Relaxed point defects in NbFeAl (Imma)

Each is one defect in a periodic cell, named by the atoms that it adds and removes. Nearby atoms may have rearranged, and its site needn't be the most stable one. Unless it was free, the lattice is the bulk crystal's, which may come from another functional.

One Nb vacancy (Al32Fe32Nb31, net moment 0.1 μB), relaxed in r2SCAN:
95
Lattice="0 9.7861 -7.0303 10.1386 0 7.0303 20.2772 -19.5721 14.0605" pbc="T T T"
Al 1.277 8.514 -5.256
Nb 2.531 6.104 -4.361
Fe 5.073 7.336 -3.51
Nb 2.51 3.671 -2.636
Al 6.338 6.109 -1.753
Nb 5.076 3.67 -0.851
Fe 2.467 0.008 0.02
Fe 7.599 2.451 -0.002
Fe 7.6 4.892 0.002
Fe 7.603 7.341 -0.004
Nb 5.064 1.231 0.875
Nb 10.15 1.234 0.854
Nb 10.153 6.121 0.852
Al 3.8 -1.224 1.755
Al 6.335 -1.219 1.756
Al 8.872 -1.213 1.759
Al 11.408 -1.208 1.763
Al 8.863 3.671 1.757
Al 11.408 3.672 1.761
Nb 7.569 1.229 2.649
Nb 7.596 -3.664 2.655
Nb 12.667 -3.649 2.68
Nb 12.675 1.232 2.658
Fe 5.077 -4.896 3.52
Fe 15.202 -4.89 3.516
Fe 10.147 -2.431 3.522
Fe 15.211 -2.443 3.519
Fe 10.143 0.003 3.522
Fe 15.213 0.008 3.522
Fe 10.139 2.457 3.527
Nb 12.677 -6.116 4.413
Nb 7.585 -1.225 4.372
Nb 12.662 -1.216 4.378
Al 8.854 1.218 5.232
Al 11.417 1.225 5.244
Al 8.879 -3.687 5.255
Al 11.411 -3.669 5.28
Al 13.949 -3.664 5.287
Al 16.478 -3.668 5.279
Al 13.933 1.24 5.317
Al 16.474 1.234 5.271
Nb 10.166 -6.118 6.158
Nb 15.226 -6.114 6.174
Nb 10.156 -1.241 6.157
Nb 15.228 -1.215 6.171
Fe 17.8 -9.785 7.035
Fe 12.678 -7.335 7.033
Fe 17.804 -7.346 7.041
Fe 12.68 -4.891 7.04
Fe 17.755 -4.897 7.035
Fe 12.674 -2.436 7.029
Fe 17.746 -2.443 7.033
Fe 17.74 0.007 7.024
Nb 15.243 -8.56 7.897
Al 20.272 -8.597 7.949
Nb 15.237 -3.671 7.896
Nb 20.288 -3.651 7.873
Al 13.945 -11.001 8.791
Al 16.478 -11.004 8.784
Al 19.003 -11.049 8.804
Al 13.956 -6.117 8.793
Al 16.516 -6.12 8.796
Al 19.115 -6.088 8.772
Nb 17.718 -13.465 9.693
Nb 17.761 -8.556 9.664
Nb 22.786 -8.591 9.695
Fe 20.295 -9.782 10.529
Fe 15.215 -7.339 10.549
Fe 20.399 -7.318 10.47
Fe 25.339 -7.343 10.548
Fe 20.377 -4.878 10.474
Fe 20.275 -14.686 10.556
Fe 20.277 -12.228 10.553
Fe 25.347 -9.788 10.551
Nb 17.726 -11.002 11.404
Nb 22.8 -11.007 11.405
Nb 17.737 -6.114 11.396
Al 19.009 -13.452 12.301
Al 21.544 -13.451 12.303
Al 24.077 -13.466 12.328
Al 21.547 -8.562 12.308
Al 24.089 -8.566 12.316
Al 26.619 -8.563 12.324
Al 19.017 -8.544 12.276
Nb 20.288 -15.892 13.182
Nb 20.29 -11.003 13.203
Nb 25.364 -11.015 13.206
Fe 22.728 -14.669 14.135
Fe 22.804 -12.234 14.078
Fe 22.811 -9.788 14.061
Fe 22.647 -17.112 14.155
Nb 25.356 -13.46 14.934
Al 26.576 -15.903 15.81
Al 23.962 -15.905 15.86
Nb 27.868 -15.906 18.44

One Fe vacancy (Al32Fe31Nb32, net moment 1.8 μB), relaxed in r2SCAN:
95
Lattice="0 9.7861 -7.0303 10.1386 0 7.0303 20.2772 -19.5721 14.0605" pbc="T T T"
Nb 2.508 6.13 -4.371
Fe 0.003 4.895 -3.515
Al 3.812 6.109 -1.755
Al 6.346 6.117 -1.752
Nb 5.095 3.669 -0.863
Fe 2.522 0.007 0.011
Fe 7.618 2.438 -0.015
Fe 2.545 2.454 -0.01
Fe 7.613 4.893 0
Nb 10.157 1.209 0.817
Nb 5.095 1.225 0.857
Nb 10.154 6.145 0.878
Al 11.401 3.673 1.749
Al 3.804 -1.219 1.758
Al 6.338 -1.219 1.755
Al 8.871 -1.227 1.759
Al 11.406 -1.226 1.759
Al 6.346 3.669 1.752
Al 8.875 3.671 1.75
Nb 7.599 1.224 2.647
Nb 7.583 -3.67 2.659
Nb 12.658 -3.671 2.659
Nb 12.645 1.224 2.651
Fe 5.072 -4.893 3.515
Fe 5.08 -2.447 3.517
Fe 10.143 -2.443 3.524
Fe 15.202 -2.447 3.518
Fe 5.089 0 3.515
Fe 10.139 0 3.515
Fe 15.194 0 3.515
Fe 10.143 2.443 3.506
Fe 15.202 2.447 3.512
Nb 7.599 -1.224 4.383
Nb 12.645 -1.224 4.379
Nb 12.658 3.671 4.371
Al 8.875 -3.671 5.28
Al 11.401 -3.673 5.281
Al 13.93 -3.669 5.278
Al 16.465 -3.681 5.277
Al 8.871 1.227 5.271
Al 11.406 1.226 5.271
Al 13.939 1.221 5.275
Al 16.475 1.221 5.267
Nb 10.154 -6.145 6.153
Nb 15.216 -6.119 6.165
Nb 10.157 -1.209 6.213
Nb 15.214 -1.224 6.17
Fe 17.753 -9.78 7.041
Fe 12.649 -7.348 7.012
Fe 17.725 -7.329 7.018
Fe 12.662 -4.893 7.03
Fe 17.732 -4.893 7.03
Fe 17.725 -2.457 7.042
Fe 12.649 -2.438 7.049
Fe 17.753 -0.006 7.02
Nb 15.214 -8.562 7.89
Nb 20.296 -8.51 7.854
Nb 15.216 -3.667 7.896
Nb 20.292 -3.663 7.893
Al 13.939 -11.007 8.786
Al 16.475 -11.007 8.794
Al 13.93 -6.117 8.782
Al 16.465 -6.105 8.784
Al 19.002 -6.109 8.78
Al 21.553 -6.109 8.78
Al 19.011 -10.936 8.866
Al 21.545 -10.935 8.866
Nb 17.736 -13.44 9.692
Nb 17.656 -8.533 9.654
Nb 22.87 -8.537 9.66
Fe 15.21 -14.679 10.546
Fe 20.286 -7.377 10.499
Fe 20.28 -4.895 10.545
Fe 20.286 -12.195 10.592
Nb 17.656 -11.039 11.437
Nb 22.87 -11.035 11.431
Nb 17.736 -6.132 11.398
Nb 22.785 -6.13 11.401
Al 19.011 -8.636 12.224
Al 21.545 -8.638 12.225
Al 19.002 -13.463 12.31
Al 21.553 -13.463 12.311
Al 24.081 -8.567 12.302
Al 26.615 -8.567 12.305
Nb 20.292 -15.909 13.197
Nb 20.296 -11.063 13.237
Nb 25.373 -11.011 13.204
Fe 22.799 -9.793 14.05
Fe 22.82 -14.679 14.061
Fe 22.822 -12.24 14.07
Fe 27.896 -12.224 14.076
Nb 25.372 -13.455 14.923
Al 24.089 -15.895 15.815
Fe 25.357 -17.125 17.574
Nb 27.861 -15.902 18.432

One Al vacancy (Al31Fe32Nb32, net moment 0.2 μB), relaxed in r2SCAN:
95
Lattice="0 9.7861 -7.0303 10.1386 0 7.0303 20.2772 -19.5721 14.0605" pbc="T T T"
Al 1.269 8.553 -5.274
Nb 2.527 6.113 -4.38
Al 3.802 6.113 -1.758
Al 6.332 6.127 -1.745
Nb 5.079 3.67 -0.857
Fe 7.602 0.003 0.004
Fe 7.598 2.447 0.005
Fe 7.598 4.893 0.005
Nb 10.157 1.235 0.849
Nb 10.157 6.105 0.849
Nb 5.077 1.226 0.864
Al 3.802 -1.223 1.758
Al 6.335 -1.214 1.759
Al 8.871 -1.197 1.758
Al 11.407 -1.214 1.756
Al 8.871 3.67 1.758
Al 11.421 3.67 1.759
Nb 12.642 -3.674 2.646
Nb 7.585 -3.638 2.681
Nb 7.586 1.235 2.667
Nb 12.666 1.226 2.651
Fe 5.092 -4.89 3.514
Fe 15.21 -4.896 3.522
Fe 15.209 -2.455 3.52
Fe 5.073 -2.443 3.518
Fe 10.128 -2.444 3.5
Fe 10.141 0.003 3.511
Fe 10.144 2.447 3.51
Fe 10.144 4.893 3.51
Nb 7.573 -6.116 4.433
Nb 7.583 -1.218 4.377
Nb 12.655 -1.23 4.371
Nb 12.664 3.67 4.372
Al 11.4 -3.685 5.245
Al 8.868 -3.669 5.274
Al 13.941 -3.68 5.273
Al 16.481 -3.685 5.301
Al 8.875 1.222 5.271
Al 11.411 1.213 5.26
Al 13.941 1.226 5.273
Al 16.47 1.213 5.285
Nb 10.159 -6.116 6.167
Nb 15.232 -6.116 6.183
Nb 10.159 -1.229 6.168
Nb 15.226 -1.23 6.174
Fe 12.673 -9.778 7.025
Fe 17.753 -9.788 7.045
Fe 12.671 -7.336 7.023
Fe 12.671 -4.896 7.023
Fe 12.673 -2.455 7.025
Fe 17.753 -2.444 7.045
Fe 12.669 -0.004 7.027
Fe 17.844 -7.342 7.112
Fe 17.844 -4.891 7.112
Nb 15.239 -8.558 7.899
Nb 20.296 -8.595 7.864
Nb 15.239 -3.674 7.899
Nb 20.296 -3.638 7.864
Al 13.941 -11.009 8.788
Al 16.474 -11.019 8.789
Al 19.01 -11.035 8.788
Al 13.98 -6.116 8.779
Al 16.582 -6.116 8.823
Al 21.438 -6.116 8.752
Nb 17.725 -13.468 9.697
Nb 17.724 -8.595 9.712
Nb 22.781 -8.558 9.677
Fe 20.28 -12.235 10.542
Fe 15.212 -9.79 10.549
Fe 20.267 -9.788 10.531
Fe 15.23 -7.343 10.544
Fe 20.176 -7.342 10.464
Fe 20.176 -4.891 10.464
Fe 25.347 -9.778 10.55
Fe 25.348 -7.336 10.552
Nb 17.722 -11.015 11.407
Nb 22.794 -11.002 11.401
Nb 22.788 -6.116 11.393
Al 19.013 -13.455 12.302
Al 21.55 -13.445 12.29
Al 19.007 -8.564 12.304
Al 24.079 -8.553 12.303
Al 21.539 -8.548 12.275
Al 26.62 -8.548 12.331
Nb 20.309 -15.902 13.143
Nb 20.298 -11.004 13.198
Nb 25.365 -11.002 13.205
Fe 22.789 -17.129 14.062
Fe 22.789 -14.676 14.062
Fe 22.808 -12.229 14.057
Fe 27.879 -12.235 14.064
Nb 25.354 -13.459 14.925
Al 24.04 -15.902 15.827
Al 26.599 -15.902 15.817
Nb 27.861 -15.902 18.439
